Relaxed surfaces of Cu2ZnSnSe4 (I-4)

Miller indices refer to the conventional cell with roughly a = 5.7 Å, c = 11.3 Å. A slab's termination, or an adsorbate's site, needn't be the most stable one. Unless it was free, the lattice is the bulk crystal's, which may come from another functional.

A (101) slab (12 Cu, 24 Se, 6 Sn and 6 Zn atoms), relaxed in r2SCAN+rVV10 with the first 22 atoms held:
48
Lattice="6.9399 0 0 -2.305 10.3528 0 0 0 29.4941" pbc="T T F"
Se 3.452 3.007 11.651
Se -1.171 8.184 11.651
Cu 1.153 2.591 12.211
Cu 3.47 7.767 12.211
Se -0.032 4.616 12.731
Se 2.286 9.792 12.731
Zn 4.622 4.144 13.479
Zn 0 9.321 13.479
Se 1.259 1.098 14.091
Se 3.576 6.274 14.091
Sn 5.775 0.522 14.747
Sn 1.153 5.698 14.747
Se 4.554 2.681 15.443
Se -0.068 7.857 15.443
Cu 2.305 2.075 16.015
Cu 4.622 7.251 16.015
Se 1.134 4.045 16.723
Se 3.452 9.221 16.723
Cu 5.775 3.628 17.283
Cu 1.153 8.805 17.283
Se 2.273 0.477 17.803
Se 4.591 5.653 17.803
Se 2.256 3.849 7.595
Se 4.708 8.846 7.559
Cu 3.114 1.851 8.081
Se -1.05 5.342 8.821
Zn 2.831 8.327 8.809
Zn 0.301 3.394 8.942
Se 1.312 10.243 9.02
Sn -1.158 9.771 9.639
Sn 3.59 4.675 9.693
Se -0.085 1.583 10.408
Se 2.207 6.746 10.43
Cu 4.554 1.031 10.937
Cu -0.13 6.155 10.886
Zn 2.352 5.119 18.622
Zn -2.284 10.312 18.593
Se 5.889 2.09 19.118
Se 1.186 7.245 19.097
Sn 3.442 1.618 19.857
Sn -1.198 6.574 19.935
Se 4.435 8.771 20.495
Cu -0.007 3.589 20.593
Se 2.31 3.771 20.617
Cu 1.929 8.764 20.673
Cu -0.578 9.627 21.328
Se 5.773 5.113 21.899
Se 3.654 0.211 22.001

A (123) slab (10 Cu, 20 Se, 5 Sn and 5 Zn atoms), relaxed in r2SCAN+rVV10 with the first 16 atoms held:
40
Lattice="6.9399 0 0 -2.3174 12.4683 0 0 0 24.5797" pbc="T T F"
Cu 2.305 1.718 10.298
Se 3.351 3.852 10.622
Cu 3.458 12.252 10.825
Se 0.056 1.831 11.123
Zn -0.012 10.317 11.351
Se 1.158 12.465 11.489
Sn 3.458 8.382 11.877
Se 4.642 10.651 12.169
Cu -0.012 6.447 12.404
Se 1.034 8.581 12.728
Cu 3.458 4.512 12.93
Se 4.678 6.56 13.229
Zn -0.012 2.577 13.456
Se 1.158 4.726 13.594
Sn 3.458 0.643 13.983
Se 4.642 2.912 14.275
Sn -1.098 11.462 7.146
Se 5.715 3.095 7.266
Zn 4.506 1.104 7.787
Se 2.179 1.312 7.924
Se 3.483 11.681 8.473
Cu 2.245 9.773 8.772
Se -0.051 9.742 8.987
Cu -1.196 7.765 9.263
Se 3.42 7.797 9.292
Sn 5.783 3.606 9.679
Zn 2.302 5.741 9.719
Se -0.036 5.919 10.038
Cu 4.413 11.002 14.55
Se 0.983 0.769 14.775
Cu 1.05 9.358 15.042
Se 2.269 11.391 15.456
Zn 4.601 7.461 15.589
Se -1.176 9.538 15.732
Sn 1.082 5.547 16.089
Cu 1.639 2.277 16.315
Cu 4.17 3.978 16.292
Se 2.283 7.774 16.359
Se 5.621 5.703 16.952
Se 2.283 3.924 17.682

A (213) slab (10 Cu, 20 Se, 5 Sn and 5 Zn atoms), relaxed in r2SCAN+rVV10 with the first 15 atoms held:
40
Lattice="6.9399 0 0 2.3174 12.4683 0 0 0 24.6294" pbc="T T F"
Se 2.249 0.321 10.404
Sn 5.787 10.533 10.647
Se 5.769 2.087 11.019
Cu 0 0 11.173
Se 2.286 3.996 11.351
Cu 3.47 1.935 11.699
Se 5.894 6.064 11.918
Zn 6.94 3.87 12.226
Se 2.249 8.06 12.51
Sn 3.47 5.805 12.752
Se 5.769 9.827 13.124
Cu 6.94 7.739 13.278
Se 2.286 11.735 13.456
Cu 3.47 9.674 13.805
Se 3.576 1.335 14.024
Se 4.649 1.277 7.053
Se 1.25 3.198 7.599
Se 4.571 5.189 8.245
Zn 2.63 1.434 8.332
Cu 7.742 12.108 8.365
Sn 5.832 3.033 8.588
Se 8.101 6.838 8.739
Cu 2.343 4.828 9.044
Se 4.686 8.782 9.175
Cu 5.895 6.699 9.545
Zn 2.445 8.315 10.034
Se 8.281 10.642 9.964
Zn 6.975 11.56 14.44
Se 6.951 3.346 14.629
Cu 4.645 3.205 14.837
Sn 1.164 1.013 14.967
Cu 1.176 5.225 15.343
Se 3.514 5.193 15.319
Se 7.032 7.24 15.641
Zn 4.696 7.241 15.869
Se 3.493 9.221 16.187
Se 6.983 11.193 16.806
Cu 4.654 11.157 16.898
Se 1.007 0.491 17.385
Sn 8.062 8.898 17.552
